Relaxed crystal structures

KAlSb4 (Pnma), relaxed in r2SCAN:
{"group": "Pnma", "cell": {"a": 10.546, "b": 4.246, "c": 18.099}, "sites": [["K", "4c", 0.179, 0.25, 0.0666], ["Al", "4c", 0.3178, 0.25, 0.8685], ["Sb", "4c", 0.0333, 0.25, 0.55], ["Sb", "4c", 0.3292, 0.25, 0.399], ["Sb", "4c", 0.3868, 0.25, 0.7253], ["Sb", "4c", 0.4327, 0.25, 0.2535]]}
